Relaxed structures from a DFT study of the etch step *PtF3 + *F → PtF4(g) (the Pt is an adatom, and takes F from the terrace) on Pt(111) with 0.9 F per nm² on its terrace

They can include metastable forms and reference structures, such as a clean host or a free molecule. Learned potentials proposed many of the starting structures, and made any amorphous part.

A slab (4 F and 65 Pt atoms), relaxed in r2SCAN+rVV10 with the first 32 atoms held:
69
Lattice="11.1024 0 0 -5.5512 9.615 0 0 0 22.5" pbc="T T F"
Pt 0 1.603 6
Pt 2.776 1.603 6
Pt 5.551 1.603 6
Pt 8.327 1.603 6
Pt -1.388 4.006 6
Pt 1.388 4.006 6
Pt 4.163 4.006 6
Pt 6.939 4.006 6
Pt -2.776 6.41 6
Pt 0 6.41 6
Pt 2.776 6.41 6
Pt 5.551 6.41 6
Pt -4.163 8.814 6
Pt -1.388 8.814 6
Pt 1.388 8.814 6
Pt 4.163 8.814 6
Pt 1.388 0.801 8.266
Pt 4.163 0.801 8.266
Pt 6.939 0.801 8.266
Pt 9.715 0.801 8.266
Pt 0 3.205 8.266
Pt 2.776 3.205 8.266
Pt 5.551 3.205 8.266
Pt 8.327 3.205 8.266
Pt -1.388 5.609 8.266
Pt 1.388 5.609 8.266
Pt 4.163 5.609 8.266
Pt 6.939 5.609 8.266
Pt -2.776 8.012 8.266
Pt 0 8.012 8.266
Pt 2.776 8.012 8.266
Pt 5.551 8.012 8.266
Pt 0.004 0.064 10.499
Pt 2.777 0.06 10.49
Pt 5.551 0.081 10.507
Pt 8.329 0.081 10.505
Pt 1.384 2.485 10.511
Pt 6.941 2.477 10.504
Pt -2.784 4.871 10.496
Pt -0.009 4.883 10.505
Pt 2.781 4.884 10.504
Pt 5.532 4.853 10.537
Pt -4.163 7.265 10.478
Pt -1.362 7.273 10.538
Pt 1.388 7.291 10.524
Pt 4.148 7.279 10.525
Pt -1.358 2.458 10.561
Pt 4.129 2.457 10.574
Pt 1.376 4.207 12.745
Pt -4.158 8.928 12.733
Pt -0.064 1.83 12.809
Pt 2.828 1.819 12.794
Pt 5.6 1.783 12.814
Pt 8.301 1.785 12.816
Pt -1.431 4.217 12.797
Pt 4.259 4.227 12.832
Pt 6.972 4.185 12.823
Pt -2.798 6.582 12.803
Pt -0.074 6.649 12.821
Pt 2.819 6.624 12.814
Pt 5.584 6.608 12.8
Pt -1.394 9.03 12.794
Pt 1.395 9.014 12.793
Pt 4.17 9.01 12.79
F 1.403 1.573 14.416
Pt 2.044 5.374 14.932
F 3.737 4.344 14.954
F 0.347 6.383 14.962
F 2.12 5.465 16.831

A slab (4 F and 65 Pt atoms), relaxed in r2SCAN+rVV10 with the first 32 atoms held:
69
Lattice="11.1024 0 0 -5.5512 9.615 0 0 0 22.5" pbc="T T F"
Pt 0 1.603 6
Pt 2.776 1.603 6
Pt 5.551 1.603 6
Pt 8.327 1.603 6
Pt -1.388 4.006 6
Pt 1.388 4.006 6
Pt 4.163 4.006 6
Pt 6.939 4.006 6
Pt -2.776 6.41 6
Pt 0 6.41 6
Pt 2.776 6.41 6
Pt 5.551 6.41 6
Pt -4.163 8.814 6
Pt -1.388 8.814 6
Pt 1.388 8.814 6
Pt 4.163 8.814 6
Pt 1.388 0.801 8.266
Pt 4.163 0.801 8.266
Pt 6.939 0.801 8.266
Pt 9.715 0.801 8.266
Pt 0 3.205 8.266
Pt 2.776 3.205 8.266
Pt 5.551 3.205 8.266
Pt 8.327 3.205 8.266
Pt -1.388 5.609 8.266
Pt 1.388 5.609 8.266
Pt 4.163 5.609 8.266
Pt 6.939 5.609 8.266
Pt -2.776 8.012 8.266
Pt 0 8.012 8.266
Pt 2.776 8.012 8.266
Pt 5.551 8.012 8.266
Pt 2.736 0.002 10.541
Pt 1.354 2.382 10.521
Pt 4.133 2.381 10.513
Pt 6.901 2.384 10.498
Pt 9.68 2.38 10.498
Pt -0.017 4.776 10.517
Pt 2.758 4.791 10.484
Pt 5.521 4.782 10.515
Pt -1.428 7.19 10.491
Pt 1.373 7.182 10.529
Pt 4.143 7.19 10.514
Pt 6.911 7.19 10.49
Pt -0.04 9.582 10.503
Pt 2.741 9.582 10.502
Pt 11.069 0.006 10.567
Pt 8.323 4.77 10.553
Pt 1.367 4.023 12.734
Pt -0.13 1.446 12.795
Pt 2.685 1.445 12.806
Pt 5.472 1.519 12.789
Pt 8.199 1.52 12.758
Pt 6.827 3.941 12.811
Pt -1.555 3.964 12.796
Pt 4.138 3.959 12.783
Pt -2.878 6.365 12.811
Pt -0.125 6.365 12.773
Pt 2.676 6.421 12.809
Pt 5.492 6.355 12.798
Pt -4.253 8.689 12.817
Pt -1.462 8.722 12.81
Pt 4.052 8.724 12.813
Pt 1.276 8.774 12.809
F -0.569 2.804 14.4
F 2.671 1.963 14.922
Pt 2.728 3.94 14.919
F 2.779 5.916 14.963
F 2.702 3.924 16.821

A slab (4 F and 65 Pt atoms), relaxed in r2SCAN+rVV10 with the first 32 atoms held:
69
Lattice="11.1024 0 0 -5.5512 9.615 0 0 0 22.5" pbc="T T F"
Pt 0 1.603 6
Pt 2.776 1.603 6
Pt 5.551 1.603 6
Pt 8.327 1.603 6
Pt -1.388 4.006 6
Pt 1.388 4.006 6
Pt 4.163 4.006 6
Pt 6.939 4.006 6
Pt -2.776 6.41 6
Pt 0 6.41 6
Pt 2.776 6.41 6
Pt 5.551 6.41 6
Pt -4.163 8.814 6
Pt -1.388 8.814 6
Pt 1.388 8.814 6
Pt 4.163 8.814 6
Pt 1.388 0.801 8.266
Pt 4.163 0.801 8.266
Pt 6.939 0.801 8.266
Pt 9.715 0.801 8.266
Pt 0 3.205 8.266
Pt 2.776 3.205 8.266
Pt 5.551 3.205 8.266
Pt 8.327 3.205 8.266
Pt -1.388 5.609 8.266
Pt 1.388 5.609 8.266
Pt 4.163 5.609 8.266
Pt 6.939 5.609 8.266
Pt -2.776 8.012 8.266
Pt 0 8.012 8.266
Pt 2.776 8.012 8.266
Pt 5.551 8.012 8.266
Pt 2.766 0.002 10.486
Pt 8.311 0.002 10.527
Pt 11.097 0.005 10.496
Pt 1.373 2.422 10.521
Pt 4.151 2.417 10.518
Pt 6.931 2.408 10.506
Pt 9.707 2.403 10.496
Pt -0.011 4.81 10.513
Pt 2.762 4.812 10.5
Pt 5.533 4.806 10.524
Pt 8.312 4.816 10.503
Pt -1.374 7.199 10.539
Pt 1.376 7.226 10.545
Pt 4.139 7.21 10.52
Pt 6.932 7.22 10.491
Pt -0.005 9.614 10.532
Pt -0.028 1.601 12.796
Pt 2.743 1.578 12.782
Pt 5.531 1.616 12.781
Pt 8.321 1.63 12.785
Pt -1.435 3.999 12.779
Pt 1.363 3.967 12.79
Pt 4.187 3.996 12.812
Pt 6.936 4.012 12.799
Pt -2.837 6.42 12.8
Pt -0.112 6.441 12.812
Pt 2.793 6.415 12.787
Pt 5.559 6.441 12.779
Pt -4.191 8.825 12.8
Pt -1.455 8.848 12.787
Pt 1.374 8.847 12.836
Pt 4.173 8.836 12.778
F 1.411 8.859 14.776
Pt 2.015 5.218 14.928
F 0.274 6.155 14.922
F 3.746 4.259 14.966
F 1.967 5.161 16.827

A molecule (4 F and 1 Pt atoms, net moment 2 μB), relaxed in r2SCAN+rVV10:
5
pbc="F F F"
Pt 0 0 0
F -0.85 -1.64 -0.086
F -1.487 0.889 -0.645
F 1.488 -0.889 0.645
F 0.849 1.64 0.086

A slab (4 F and 65 Pt atoms), relaxed in r2SCAN+rVV10 with the first 32 atoms held:
69
Lattice="11.1024 0 0 -5.5512 9.615 0 0 0 22.5" pbc="T T F"
Pt 0 1.603 6
Pt 2.776 1.603 6
Pt 5.551 1.603 6
Pt 8.327 1.603 6
Pt -1.388 4.006 6
Pt 1.388 4.006 6
Pt 4.163 4.006 6
Pt 6.939 4.006 6
Pt -2.776 6.41 6
Pt 0 6.41 6
Pt 2.776 6.41 6
Pt 5.551 6.41 6
Pt -4.163 8.814 6
Pt -1.388 8.814 6
Pt 1.388 8.814 6
Pt 4.163 8.814 6
Pt 1.388 0.801 8.266
Pt 4.163 0.801 8.266
Pt 6.939 0.801 8.266
Pt 9.715 0.801 8.266
Pt 0 3.205 8.266
Pt 2.776 3.205 8.266
Pt 5.551 3.205 8.266
Pt 8.327 3.205 8.266
Pt -1.388 5.609 8.266
Pt 1.388 5.609 8.266
Pt 4.163 5.609 8.266
Pt 6.939 5.609 8.266
Pt -2.776 8.012 8.266
Pt 0 8.012 8.266
Pt 2.776 8.012 8.266
Pt 5.551 8.012 8.266
Pt 2.758 0.005 10.499
Pt 5.53 0.006 10.506
Pt 8.302 0.016 10.511
Pt 11.085 0.011 10.5
Pt 1.366 2.414 10.512
Pt 4.144 2.414 10.5
Pt 6.919 2.417 10.515
Pt 9.69 2.418 10.511
Pt 2.744 4.827 10.499
Pt 5.534 4.819 10.499
Pt 8.312 4.823 10.505
Pt -1.402 7.219 10.499
Pt 1.384 7.218 10.55
Pt 4.144 7.227 10.512
Pt 6.926 7.225 10.498
Pt -0.005 4.809 10.551
Pt 4.131 4.024 12.695
Pt -0.072 1.619 12.786
Pt 2.721 1.591 12.761
Pt 5.502 1.617 12.797
Pt 8.269 1.637 12.809
Pt -1.482 4.036 12.812
Pt 1.255 4.045 12.808
Pt 6.902 4.041 12.796
Pt -2.829 6.449 12.8
Pt -0.105 6.472 12.806
Pt 2.675 6.509 12.806
Pt 5.535 6.464 12.758
Pt -4.221 8.848 12.795
Pt -1.449 8.843 12.8
Pt 1.317 8.883 12.814
Pt 4.113 8.871 12.786
F 1.786 3.801 14.924
F 3.153 6.179 14.92
Pt 3.709 4.277 15.167
F 4.18 2.431 15.406
F 5.543 4.799 15.399

A slab (4 F and 65 Pt atoms), relaxed in r2SCAN+rVV10 with the first 32 atoms held:
69
Lattice="11.1024 0 0 -5.5512 9.615 0 0 0 22.5" pbc="T T F"
Pt 0 1.603 6
Pt 2.776 1.603 6
Pt 5.551 1.603 6
Pt 8.327 1.603 6
Pt -1.388 4.006 6
Pt 1.388 4.006 6
Pt 4.163 4.006 6
Pt 6.939 4.006 6
Pt -2.776 6.41 6
Pt 0 6.41 6
Pt 2.776 6.41 6
Pt 5.551 6.41 6
Pt -4.163 8.814 6
Pt -1.388 8.814 6
Pt 1.388 8.814 6
Pt 4.163 8.814 6
Pt 1.388 0.801 8.266
Pt 4.163 0.801 8.266
Pt 6.939 0.801 8.266
Pt 9.715 0.801 8.266
Pt 0 3.205 8.266
Pt 2.776 3.205 8.266
Pt 5.551 3.205 8.266
Pt 8.327 3.205 8.266
Pt -1.388 5.609 8.266
Pt 1.388 5.609 8.266
Pt 4.163 5.609 8.266
Pt 6.939 5.609 8.266
Pt -2.776 8.012 8.266
Pt 0 8.012 8.266
Pt 2.776 8.012 8.266
Pt 5.551 8.012 8.266
Pt 2.757 0.003 10.498
Pt 5.53 0.005 10.506
Pt 8.302 0.016 10.512
Pt 11.084 0.011 10.5
Pt 1.364 2.414 10.511
Pt 4.144 2.413 10.498
Pt 6.917 2.416 10.515
Pt 9.688 2.419 10.511
Pt 2.743 4.826 10.499
Pt 5.532 4.82 10.499
Pt 8.31 4.824 10.506
Pt -1.402 7.22 10.5
Pt 4.143 7.227 10.511
Pt 6.925 7.225 10.499
Pt -0.007 4.809 10.552
Pt 1.384 7.217 10.552
Pt 4.128 4.029 12.694
Pt -0.073 1.62 12.785
Pt 2.72 1.591 12.756
Pt 5.501 1.618 12.796
Pt 8.27 1.637 12.807
Pt -1.482 4.036 12.812
Pt 1.254 4.046 12.809
Pt 6.902 4.044 12.795
Pt -2.83 6.45 12.801
Pt -0.105 6.472 12.808
Pt 2.675 6.507 12.811
Pt 5.534 6.466 12.759
Pt -4.222 8.849 12.796
Pt -1.448 8.842 12.801
Pt 1.317 8.882 12.812
Pt 4.113 8.869 12.787
F 1.788 3.783 14.924
F 3.149 6.166 14.929
Pt 3.71 4.266 15.169
F 4.191 2.42 15.397
F 5.541 4.793 15.401
